Relaxed structures from a DFT study of interstitial H at the (011) twin boundary in C54 TiSi2

They can include metastable forms and reference structures, such as a clean host or a free molecule. Learned potentials proposed many of the starting structures, and made any amorphous part.

A slab (HSi128Ti64), relaxed in r2SCAN with the first 40 atoms held:
193
Lattice="9.5577 5.9227 0 -9.5577 5.9227 0 0 0 36.36" pbc="T T F"
Si 0.636 0.672 14.702
Si -5.349 3.63 14.705
Si -0.57 3.63 14.705
Si 4.209 3.63 14.705
Si -4.143 6.595 14.702
Si 0.636 6.595 14.702
Si 5.415 6.595 14.702
Si -0.57 9.553 14.705
Si -2.964 2.669 15.547
Si 1.815 2.669 15.547
Si -6.527 5.633 15.548
Si -1.748 5.633 15.548
Si 3.031 5.633 15.548
Si 7.81 5.633 15.548
Si -2.964 8.592 15.547
Si 1.815 8.592 15.547
Ti -0.604 1.732 16.701
Ti -4.108 4.691 16.7
Ti 0.671 4.692 16.7
Ti 5.45 4.691 16.7
Ti -5.383 7.656 16.701
Ti -0.604 7.655 16.701
Ti 4.175 7.655 16.701
Ti 0.671 10.614 16.7
Si -2.963 2.673 17.856
Si 1.816 2.673 17.856
Si -6.526 5.635 17.856
Si -1.747 5.635 17.856
Si 3.032 5.635 17.856
Si 7.811 5.635 17.856
Si -2.963 8.596 17.856
Si 1.816 8.596 17.856
Si 0.637 0.671 18.694
Si -5.348 3.632 18.695
Si -0.569 3.632 18.695
Si 4.21 3.632 18.695
Si -4.142 6.594 18.694
Si 0.637 6.594 18.694
Si 5.416 6.594 18.694
Si -0.569 9.555 18.695
Si -0.215 3.079 6.498
Si 4.565 3.078 6.498
Si -0.215 9.002 6.498
Si 4.565 9.002 6.498
Si -5.43 5.341 6.905
Si -0.651 5.341 6.905
Si 4.128 5.341 6.905
Si -0.651 11.264 6.905
Ti -2.95 4.286 7.746
Ti 1.828 4.286 7.746
Ti 6.608 4.286 7.746
Ti 1.829 10.209 7.746
Ti -1.768 1.414 7.801
Ti -6.546 7.336 7.801
Ti -1.768 7.337 7.801
Ti 3.011 7.336 7.801
Si -8.889 6.335 8.734
Si -4.111 6.335 8.734
Si 0.668 6.335 8.734
Si 5.447 6.335 8.734
Si -5.333 3.397 8.818
Si -0.554 3.397 8.818
Si 4.225 3.397 8.818
Si -0.554 9.32 8.818
Si -2.967 2.441 9.727
Si 1.812 2.441 9.727
Si -6.502 5.354 9.725
Si -1.723 5.355 9.725
Si 3.056 5.354 9.725
Si 7.835 5.354 9.725
Si -2.967 8.364 9.727
Si 1.812 8.364 9.727
Ti -0.564 1.478 10.703
Ti -4.131 4.471 10.728
Ti 0.647 4.471 10.728
Ti 5.426 4.471 10.728
Ti -5.343 7.4 10.703
Ti -0.564 7.4 10.703
Ti 4.215 7.4 10.703
Ti 0.648 10.394 10.728
Si -1.753 3.527 11.686
Si 3.026 3.527 11.686
Si -7.726 6.508 11.668
Si -2.948 6.507 11.668
Si 1.831 6.508 11.668
Si 6.61 6.507 11.668
Si -1.752 9.45 11.686
Si 3.026 9.45 11.686
Si 0.621 2.518 12.718
Si -5.333 5.481 12.723
Si -0.554 5.481 12.723
Si 4.224 5.481 12.723
Si -4.157 8.441 12.718
Si 0.622 8.441 12.719
Si 5.4 8.44 12.719
Si -0.554 11.403 12.723
Ti -1.749 1.593 13.671
Ti -2.965 4.554 13.672
Ti 1.814 4.554 13.672
Ti 6.593 4.554 13.672
Ti -6.528 7.516 13.67
Ti -1.749 7.516 13.67
Ti 3.03 7.516 13.671
Ti 1.814 10.477 13.672
Ti -1.745 1.595 19.729
Ti -2.966 4.555 19.726
Ti 1.813 4.555 19.728
Ti 6.591 4.556 19.727
Ti -6.524 7.518 19.728
Ti -1.745 7.517 19.729
Ti 3.034 7.517 19.73
Ti 1.813 10.479 19.728
Si 0.623 2.53 20.684
Si -5.334 5.489 20.682
Si -0.556 5.487 20.683
Si 4.225 5.486 20.683
Si -4.157 8.449 20.684
Si 0.623 8.451 20.682
Si 5.403 8.451 20.683
Si -0.556 11.411 20.682
Si -1.759 3.54 21.724
Si 3.023 3.54 21.727
Si -7.734 6.498 21.72
Si -2.958 6.498 21.723
Si 1.82 6.497 21.723
Si 6.599 6.495 21.721
Si -1.758 9.461 21.723
Si 3.025 9.464 21.722
Ti -0.564 1.496 22.678
Ti -4.153 4.46 22.68
Ti 0.625 4.461 22.685
Ti 5.407 4.457 22.686
Ti -5.341 7.419 22.685
Ti -0.565 7.419 22.679
Ti 4.213 7.42 22.677
Ti 0.63 10.384 22.677
Si -2.959 2.424 23.637
Si 1.824 2.422 23.636
Si -6.536 5.378 23.637
Si -1.762 5.374 23.637
Si 3.017 5.383 23.642
Si 7.802 5.386 23.64
Si -2.954 8.337 23.631
Si 1.823 8.345 23.632
Si 0.636 0.461 24.663
Si -5.335 3.431 24.681
Si -0.561 3.429 24.685
Si 4.223 3.434 24.688
Si -4.146 6.371 24.676
Si 0.628 6.382 24.672
Si 5.411 6.382 24.666
Si -0.557 9.345 24.67
Ti -1.758 1.402 25.633
Ti 6.606 4.353 25.636
Ti -6.516 7.322 25.623
Ti -1.747 7.331 25.636
Ti 3.023 7.337 25.631
Ti 1.83 10.266 25.649
Ti -2.956 4.332 25.657
Ti 1.819 4.341 25.657
Si 0.662 2.292 26.632
Si -0.589 5.291 26.636
Si 4.202 5.305 26.611
Si -4.117 8.231 26.63
Si 5.409 8.21 26.605
Si -0.56 11.249 26.597
Si -5.341 5.303 26.667
Si 0.647 8.241 26.654
Si -2.953 6.237 27.544
Si -7.695 6.273 27.542
Si 1.82 6.259 27.538
Si -1.733 3.279 27.644
Si 3.067 3.277 27.604
Si -1.709 9.203 27.63
Si 3.06 9.215 27.627
Si 6.641 6.338 27.69
Ti 0.636 4.257 28.543
Ti -4.123 4.186 28.575
Ti 5.391 4.335 28.587
Ti -0.577 7.14 28.626
Ti 4.196 7.12 28.622
Ti -5.308 7.174 28.632
Ti 0.582 10.24 28.58
Ti -0.499 1.23 28.67
Si 7.758 4.898 29.439
Si -2.846 2.127 29.476
Si 1.802 2.306 29.479
Si 1.712 8.246 29.452
Si -3.003 8.257 29.472
H 4.634 5.657 29.672
Si -7.365 5.962 29.854
Si -2.707 5.985 29.873
Si 1.951 6.018 29.884

A slab (HSi128Ti64), relaxed in r2SCAN with the first 40 atoms held:
193
Lattice="9.5577 5.9227 0 -9.5577 5.9227 0 0 0 36.36" pbc="T T F"
Si 0.636 0.672 14.702
Si -5.349 3.63 14.705
Si -0.57 3.63 14.705
Si 4.209 3.63 14.705
Si -4.143 6.595 14.702
Si 0.636 6.595 14.702
Si 5.415 6.595 14.702
Si -0.57 9.553 14.705
Si -2.964 2.669 15.547
Si 1.815 2.669 15.547
Si -6.527 5.633 15.548
Si -1.748 5.633 15.548
Si 3.031 5.633 15.548
Si 7.81 5.633 15.548
Si -2.964 8.592 15.547
Si 1.815 8.592 15.547
Ti -0.604 1.732 16.701
Ti -4.108 4.691 16.7
Ti 0.671 4.692 16.7
Ti 5.45 4.691 16.7
Ti -5.383 7.656 16.701
Ti -0.604 7.655 16.701
Ti 4.175 7.655 16.701
Ti 0.671 10.614 16.7
Si -2.963 2.673 17.856
Si 1.816 2.673 17.856
Si -6.526 5.635 17.856
Si -1.747 5.635 17.856
Si 3.032 5.635 17.856
Si 7.811 5.635 17.856
Si -2.963 8.596 17.856
Si 1.816 8.596 17.856
Si 0.637 0.671 18.694
Si -5.348 3.632 18.695
Si -0.569 3.632 18.695
Si 4.21 3.632 18.695
Si -4.142 6.594 18.694
Si 0.637 6.594 18.694
Si 5.416 6.594 18.694
Si -0.569 9.555 18.695
Si -0.43 3.156 6.476
Si -0.199 9.027 6.507
Si 4.493 9.032 6.49
H 2.245 2.793 6.685
Si 4.317 5.189 6.885
Si -5.393 5.386 6.894
Si -0.676 5.386 6.906
Si -4.188 7.971 6.92
Si -0.589 11.296 6.878
Ti -2.962 4.278 7.735
Ti 1.809 4.257 7.737
Ti 6.67 4.294 7.689
Ti 1.857 10.235 7.731
Ti -1.758 1.4 7.812
Ti 3.042 7.252 7.783
Ti -6.553 7.395 7.773
Ti -1.807 7.38 7.778
Si 4.253 3.475 8.67
Si -4.098 6.342 8.725
Si 5.432 6.341 8.714
Si 0.67 6.352 8.732
Si 0.674 0.418 8.752
Si -5.342 3.376 8.815
Si -0.569 3.397 8.82
Si -0.529 9.335 8.818
Si -2.978 2.429 9.727
Si 1.812 2.44 9.749
Si -6.505 5.368 9.729
Si -1.74 5.378 9.707
Si 7.83 5.355 9.727
Si 1.826 8.363 9.695
Si 3.021 5.349 9.754
Si -2.95 8.386 9.764
Ti -0.569 1.48 10.703
Ti -4.136 4.47 10.725
Ti 0.636 4.474 10.729
Ti 5.411 4.465 10.727
Ti -5.34 7.414 10.72
Ti -0.559 7.405 10.71
Ti 4.213 7.395 10.703
Ti 0.653 10.386 10.735
Si -1.757 3.529 11.683
Si 3.025 3.53 11.687
Si -7.725 6.505 11.666
Si -2.947 6.494 11.683
Si 1.831 6.502 11.672
Si 6.606 6.5 11.668
Si 3.026 9.443 11.68
Si -1.75 9.455 11.69
Si 0.62 2.52 12.717
Si -5.334 5.473 12.728
Si -0.557 5.481 12.724
Si 4.221 5.483 12.721
Si -4.154 8.445 12.717
Si 0.624 8.438 12.721
Si 5.399 8.434 12.722
Si -0.555 11.406 12.723
Ti -1.749 1.595 13.667
Ti -2.967 4.553 13.672
Ti 1.811 4.553 13.673
Ti 6.591 4.553 13.673
Ti -6.526 7.514 13.667
Ti -1.745 7.516 13.674
Ti 3.03 7.516 13.672
Ti 1.814 10.476 13.668
Ti -1.744 1.595 19.729
Ti -2.966 4.556 19.727
Ti 1.812 4.557 19.727
Ti 6.591 4.557 19.727
Ti -6.523 7.518 19.729
Ti -1.744 7.518 19.73
Ti 3.034 7.518 19.729
Ti 1.812 10.479 19.727
Si 0.624 2.529 20.683
Si -5.334 5.487 20.682
Si -0.555 5.488 20.681
Si 4.223 5.488 20.682
Si -4.155 8.452 20.683
Si 0.624 8.452 20.683
Si 5.402 8.452 20.684
Si -0.555 11.41 20.682
Si -1.756 3.541 21.724
Si 3.023 3.541 21.725
Si -7.737 6.497 21.721
Si -2.958 6.496 21.721
Si 1.821 6.497 21.721
Si 6.6 6.497 21.721
Si -1.756 9.463 21.724
Si 3.023 9.463 21.724
Ti -0.562 1.498 22.678
Ti -4.153 4.46 22.681
Ti 0.626 4.46 22.681
Ti 5.405 4.46 22.681
Ti -5.341 7.42 22.678
Ti -0.562 7.421 22.678
Ti 4.217 7.421 22.678
Ti 0.626 10.383 22.681
Si -2.954 2.422 23.634
Si 1.825 2.422 23.634
Si -6.539 5.382 23.639
Si -1.76 5.382 23.639
Si 3.019 5.382 23.639
Si 7.798 5.382 23.639
Si -2.954 8.345 23.635
Si 1.825 8.345 23.634
Si 0.633 0.457 24.668
Si -5.336 3.437 24.684
Si -0.557 3.437 24.684
Si 4.222 3.437 24.684
Si -4.145 6.379 24.667
Si 0.633 6.379 24.667
Si 5.412 6.379 24.668
Si -0.557 9.36 24.684
Ti -1.743 1.41 25.631
Ti -6.522 7.332 25.631
Ti -1.743 7.332 25.631
Ti 3.036 7.332 25.631
Ti -2.955 4.339 25.654
Ti 1.823 4.339 25.654
Ti 6.602 4.339 25.655
Ti 1.823 10.262 25.655
Si 0.665 2.294 26.633
Si -5.355 5.305 26.633
Si -0.576 5.305 26.633
Si 4.202 5.305 26.633
Si -4.114 8.217 26.633
Si 0.664 8.217 26.633
Si 5.444 8.217 26.633
Si -0.576 11.227 26.633
Si -7.723 6.259 27.54
Si -2.945 6.259 27.54
Si 1.834 6.259 27.54
Si 6.613 6.259 27.54
Si -1.722 3.275 27.624
Si 3.057 3.275 27.624
Si -1.721 9.198 27.624
Si 3.058 9.198 27.624
Ti -0.564 1.225 28.611
Ti -4.159 4.274 28.557
Ti 0.62 4.274 28.557
Ti 5.399 4.274 28.557
Ti -5.343 7.148 28.611
Ti -0.564 7.148 28.611
Ti 4.215 7.148 28.611
Ti 0.621 10.197 28.557
Si -3.042 2.278 29.452
Si 1.737 2.277 29.452
Si -3.042 8.201 29.452
Si 1.737 8.2 29.452
Si -7.384 5.939 29.86
Si -2.606 5.94 29.86
Si 2.173 5.939 29.86
Si 6.951 5.94 29.86

A slab (HSi128Ti64), relaxed in r2SCAN with the first 40 atoms held:
193
Lattice="9.5577 5.9227 0 -9.5577 5.9227 0 0 0 36.36" pbc="T T F"
Si 0.636 0.672 14.702
Si -5.349 3.63 14.705
Si -0.57 3.63 14.705
Si 4.209 3.63 14.705
Si -4.143 6.595 14.702
Si 0.636 6.595 14.702
Si 5.415 6.595 14.702
Si -0.57 9.553 14.705
Si -2.964 2.669 15.547
Si 1.815 2.669 15.547
Si -6.527 5.633 15.548
Si -1.748 5.633 15.548
Si 3.031 5.633 15.548
Si 7.81 5.633 15.548
Si -2.964 8.592 15.547
Si 1.815 8.592 15.547
Ti -0.604 1.732 16.701
Ti -4.108 4.691 16.7
Ti 0.671 4.692 16.7
Ti 5.45 4.691 16.7
Ti -5.383 7.656 16.701
Ti -0.604 7.655 16.701
Ti 4.175 7.655 16.701
Ti 0.671 10.614 16.7
Si -2.963 2.673 17.856
Si 1.816 2.673 17.856
Si -6.526 5.635 17.856
Si -1.747 5.635 17.856
Si 3.032 5.635 17.856
Si 7.811 5.635 17.856
Si -2.963 8.596 17.856
Si 1.816 8.596 17.856
Si 0.637 0.671 18.694
Si -5.348 3.632 18.695
Si -0.569 3.632 18.695
Si 4.21 3.632 18.695
Si -4.142 6.594 18.694
Si 0.637 6.594 18.694
Si 5.416 6.594 18.694
Si -0.569 9.555 18.695
Si -4.976 3.103 6.507
Si -0.299 3.116 6.488
Si 4.347 3.156 6.476
H -2.531 8.717 6.686
Si -5.366 5.372 6.879
Si -0.614 5.39 6.892
Si 4.103 5.386 6.906
Si 0.594 7.97 6.921
Si -0.459 11.113 6.885
Ti -2.92 4.312 7.729
Ti 1.817 4.278 7.735
Ti 6.589 4.258 7.737
Ti 1.892 10.217 7.689
Ti -1.734 1.328 7.784
Ti -6.534 7.322 7.814
Ti -1.773 7.397 7.772
Ti 2.973 7.38 7.778
Si 0.655 0.419 8.715
Si 0.682 6.341 8.726
Si 5.449 6.352 8.732
Si -0.525 9.399 8.67
Si -5.307 3.412 8.818
Si -0.563 3.376 8.815
Si 4.211 3.397 8.821
Si -4.103 6.34 8.752
Si -2.953 2.44 9.694
Si 1.801 2.429 9.726
Si -6.506 5.355 9.728
Si -1.726 5.368 9.729
Si 3.039 5.378 9.707
Si -2.966 8.363 9.749
Si 7.801 5.349 9.754
Si 1.829 8.387 9.764
Ti -0.565 1.472 10.703
Ti -4.126 4.463 10.735
Ti 0.643 4.47 10.724
Ti 5.415 4.474 10.729
Ti -5.347 7.403 10.702
Ti -0.56 7.414 10.721
Ti 4.221 7.405 10.71
Ti 0.633 10.388 10.727
Si -1.753 3.52 11.68
Si 3.022 3.529 11.683
Si -7.729 6.5 11.668
Si -2.946 6.505 11.666
Si 1.832 6.494 11.683
Si 6.61 6.502 11.672
Si -1.753 9.452 11.688
Si 3.029 9.455 11.69
Si 0.62 2.511 12.722
Si -5.334 5.483 12.723
Si -0.555 5.473 12.728
Si 4.222 5.481 12.724
Si -4.159 8.443 12.717
Si 0.626 8.446 12.717
Si 5.403 8.438 12.721
Si -0.558 11.406 12.72
Ti -1.749 1.593 13.672
Ti -2.965 4.553 13.668
Ti 1.812 4.553 13.672
Ti 6.59 4.553 13.673
Ti -6.528 7.518 13.667
Ti -1.747 7.514 13.667
Ti 3.034 7.516 13.674
Ti 1.813 10.476 13.673
Ti -1.744 1.595 19.729
Ti -2.967 4.557 19.727
Ti 1.812 4.556 19.727
Ti 6.591 4.557 19.727
Ti -6.523 7.518 19.729
Ti -1.744 7.518 19.729
Ti 3.034 7.518 19.73
Ti 1.812 10.479 19.727
Si 0.624 2.53 20.684
Si -5.334 5.488 20.682
Si -0.555 5.488 20.682
Si 4.223 5.488 20.681
Si -4.155 8.452 20.683
Si 0.624 8.452 20.684
Si 5.402 8.452 20.683
Si -0.555 11.411 20.682
Si -1.756 3.541 21.724
Si 3.023 3.541 21.725
Si -7.737 6.497 21.721
Si -2.958 6.497 21.721
Si 1.821 6.497 21.721
Si 6.6 6.497 21.721
Si -1.756 9.464 21.725
Si 3.023 9.464 21.725
Ti -0.562 1.498 22.678
Ti -4.153 4.46 22.681
Ti 0.626 4.46 22.681
Ti 5.405 4.46 22.681
Ti -5.341 7.421 22.678
Ti -0.562 7.421 22.678
Ti 4.217 7.421 22.678
Ti 0.626 10.383 22.681
Si -2.954 2.422 23.635
Si 1.825 2.422 23.635
Si -6.539 5.382 23.639
Si -1.76 5.382 23.64
Si 3.019 5.382 23.639
Si 7.798 5.382 23.639
Si -2.954 8.345 23.635
Si 1.825 8.345 23.635
Si 0.633 0.457 24.668
Si -5.336 3.438 24.684
Si -0.557 3.437 24.684
Si 4.222 3.437 24.684
Si -4.146 6.379 24.668
Si 0.633 6.379 24.667
Si 5.412 6.38 24.667
Si -0.557 9.36 24.684
Ti -1.743 1.41 25.631
Ti -6.522 7.333 25.631
Ti -1.743 7.333 25.631
Ti 3.036 7.333 25.631
Ti -2.956 4.34 25.655
Ti 1.823 4.34 25.655
Ti 6.602 4.34 25.655
Ti 1.823 10.262 25.655
Si 0.664 2.295 26.634
Si -5.355 5.305 26.633
Si -0.576 5.305 26.633
Si 4.202 5.305 26.633
Si -4.115 8.217 26.633
Si 0.664 8.217 26.633
Si 5.443 8.217 26.633
Si -0.577 11.228 26.633
Si -7.723 6.259 27.54
Si -2.945 6.259 27.54
Si 1.834 6.259 27.54
Si 6.613 6.259 27.54
Si -1.722 3.276 27.624
Si 3.057 3.276 27.624
Si -1.722 9.198 27.624
Si 3.057 9.198 27.624
Ti -0.564 1.225 28.611
Ti -4.158 4.274 28.557
Ti 0.62 4.274 28.558
Ti 5.399 4.274 28.557
Ti -5.343 7.148 28.611
Ti -0.564 7.148 28.611
Ti 4.215 7.148 28.611
Ti 0.62 10.197 28.557
Si -3.042 2.278 29.452
Si 1.737 2.278 29.452
Si -3.042 8.2 29.452
Si 1.737 8.2 29.452
Si -7.384 5.939 29.86
Si -2.605 5.939 29.86
Si 2.174 5.939 29.86
Si 6.952 5.939 29.86

A slab (HSi128Ti64), relaxed in r2SCAN with the first 40 atoms held:
193
Lattice="9.5577 5.9227 0 -9.5577 5.9227 0 0 0 36.36" pbc="T T F"
Si 0.636 0.672 14.702
Si -5.349 3.63 14.705
Si -0.57 3.63 14.705
Si 4.209 3.63 14.705
Si -4.143 6.595 14.702
Si 0.636 6.595 14.702
Si 5.415 6.595 14.702
Si -0.57 9.553 14.705
Si -2.964 2.669 15.547
Si 1.815 2.669 15.547
Si -6.527 5.633 15.548
Si -1.748 5.633 15.548
Si 3.031 5.633 15.548
Si 7.81 5.633 15.548
Si -2.964 8.592 15.547
Si 1.815 8.592 15.547
Ti -0.604 1.732 16.701
Ti -4.108 4.691 16.7
Ti 0.671 4.692 16.7
Ti 5.45 4.691 16.7
Ti -5.383 7.656 16.701
Ti -0.604 7.655 16.701
Ti 4.175 7.655 16.701
Ti 0.671 10.614 16.7
Si -2.963 2.673 17.856
Si 1.816 2.673 17.856
Si -6.526 5.635 17.856
Si -1.747 5.635 17.856
Si 3.032 5.635 17.856
Si 7.811 5.635 17.856
Si -2.963 8.596 17.856
Si 1.816 8.596 17.856
Si 0.637 0.671 18.694
Si -5.348 3.632 18.695
Si -0.569 3.632 18.695
Si 4.21 3.632 18.695
Si -4.142 6.594 18.694
Si 0.637 6.594 18.694
Si 5.416 6.594 18.694
Si -0.569 9.555 18.695
H 0.62 4.862 6.068
Si -4.972 3.127 6.514
Si 4.633 3.116 6.522
Si 0.3 8.439 6.738
Si 0.572 1.986 6.914
Si -5.412 5.39 6.888
Si 4.102 5.378 6.907
Si -0.518 10.923 6.897
Si -0.62 5.222 6.966
Ti 1.804 4.285 7.71
Ti 1.891 10.167 7.728
Ti -1.732 1.273 7.777
Ti -2.997 4.364 7.782
Ti 6.565 4.366 7.814
Ti -1.783 7.337 7.777
Ti -6.576 7.373 7.76
Ti 2.943 7.395 7.756
Si -0.58 3.42 8.582
Si -8.88 6.297 8.668
Si 0.644 6.397 8.669
Si 5.405 6.372 8.742
Si -5.331 3.388 8.835
Si 4.197 3.418 8.826
Si -4.135 6.364 8.763
Si -0.586 9.308 8.806
Si -2.952 2.429 9.687
Si -6.503 5.379 9.716
Si -1.75 5.371 9.749
Si 3.022 5.383 9.696
Si -2.98 8.369 9.734
Si 1.813 2.437 9.752
Si 7.812 5.374 9.769
Si 1.821 8.357 9.77
Ti -0.555 1.48 10.693
Ti -4.126 4.465 10.724
Ti 0.62 4.455 10.698
Ti 5.413 4.48 10.731
Ti -5.349 7.412 10.726
Ti -0.566 7.405 10.711
Ti 4.206 7.401 10.723
Ti 0.642 10.382 10.741
Si -1.754 3.519 11.667
Si 3.011 3.538 11.677
Si -7.726 6.492 11.678
Si -2.952 6.509 11.671
Si 1.816 6.487 11.674
Si 6.611 6.509 11.677
Si -1.758 9.437 11.697
Si 3.027 9.449 11.693
Si 0.62 2.52 12.709
Si -5.333 5.481 12.723
Si -0.554 5.472 12.718
Si 4.218 5.481 12.726
Si -4.159 8.446 12.723
Si 0.623 8.432 12.723
Si 5.406 8.442 12.718
Si -0.558 11.4 12.728
Ti -1.745 1.594 13.669
Ti -2.963 4.553 13.668
Ti 1.81 4.553 13.673
Ti 6.591 4.555 13.671
Ti -6.526 7.518 13.669
Ti -1.747 7.511 13.672
Ti 3.032 7.516 13.668
Ti 1.812 10.477 13.671
Ti -1.744 1.595 19.729
Ti -2.966 4.557 19.727
Ti 1.812 4.557 19.727
Ti 6.592 4.557 19.727
Ti -6.523 7.518 19.729
Ti -1.744 7.518 19.729
Ti 3.035 7.518 19.73
Ti 1.812 10.479 19.727
Si 0.624 2.53 20.684
Si -5.334 5.488 20.682
Si -0.555 5.488 20.682
Si 4.223 5.488 20.682
Si -4.155 8.452 20.683
Si 0.623 8.452 20.683
Si 5.403 8.452 20.683
Si -0.555 11.411 20.682
Si -1.756 3.541 21.724
Si 3.023 3.541 21.725
Si -7.737 6.497 21.721
Si -2.958 6.497 21.721
Si 1.821 6.497 21.721
Si 6.6 6.497 21.721
Si -1.756 9.464 21.724
Si 3.023 9.464 21.725
Ti -0.562 1.498 22.678
Ti -4.153 4.46 22.681
Ti 0.626 4.46 22.681
Ti 5.405 4.46 22.681
Ti -5.341 7.421 22.678
Ti -0.562 7.421 22.678
Ti 4.217 7.421 22.678
Ti 0.626 10.383 22.681
Si -2.954 2.422 23.634
Si 1.825 2.423 23.635
Si -6.539 5.383 23.639
Si -1.76 5.382 23.639
Si 3.019 5.382 23.639
Si 7.798 5.382 23.639
Si -2.954 8.345 23.634
Si 1.825 8.345 23.635
Si 0.634 0.457 24.667
Si -5.336 3.437 24.684
Si -0.557 3.437 24.684
Si 4.222 3.437 24.684
Si -4.146 6.38 24.667
Si 0.634 6.38 24.667
Si 5.412 6.38 24.667
Si -0.557 9.36 24.684
Ti -1.743 1.41 25.63
Ti -6.522 7.333 25.631
Ti -1.743 7.333 25.63
Ti 3.036 7.333 25.631
Ti -2.955 4.34 25.654
Ti 1.824 4.34 25.655
Ti 6.603 4.34 25.655
Ti 1.824 10.262 25.655
Si 0.665 2.295 26.633
Si -5.355 5.305 26.633
Si -0.576 5.305 26.633
Si 4.203 5.305 26.633
Si -4.114 8.217 26.633
Si 0.665 8.217 26.633
Si 5.443 8.217 26.633
Si -0.576 11.228 26.633
Si -7.723 6.259 27.54
Si -2.944 6.259 27.54
Si 1.835 6.259 27.54
Si 6.614 6.259 27.54
Si -1.721 3.275 27.624
Si 3.058 3.275 27.624
Si -1.721 9.198 27.624
Si 3.058 9.198 27.624
Ti -0.564 1.225 28.611
Ti -4.158 4.274 28.557
Ti 0.621 4.274 28.557
Ti 5.4 4.274 28.557
Ti -5.343 7.148 28.611
Ti -0.564 7.148 28.611
Ti 4.215 7.148 28.611
Ti 0.621 10.197 28.557
Si -3.041 2.278 29.452
Si 1.738 2.278 29.452
Si -3.041 8.201 29.452
Si 1.737 8.201 29.452
Si -7.384 5.94 29.86
Si -2.606 5.94 29.86
Si 2.173 5.939 29.86
Si 6.952 5.939 29.86
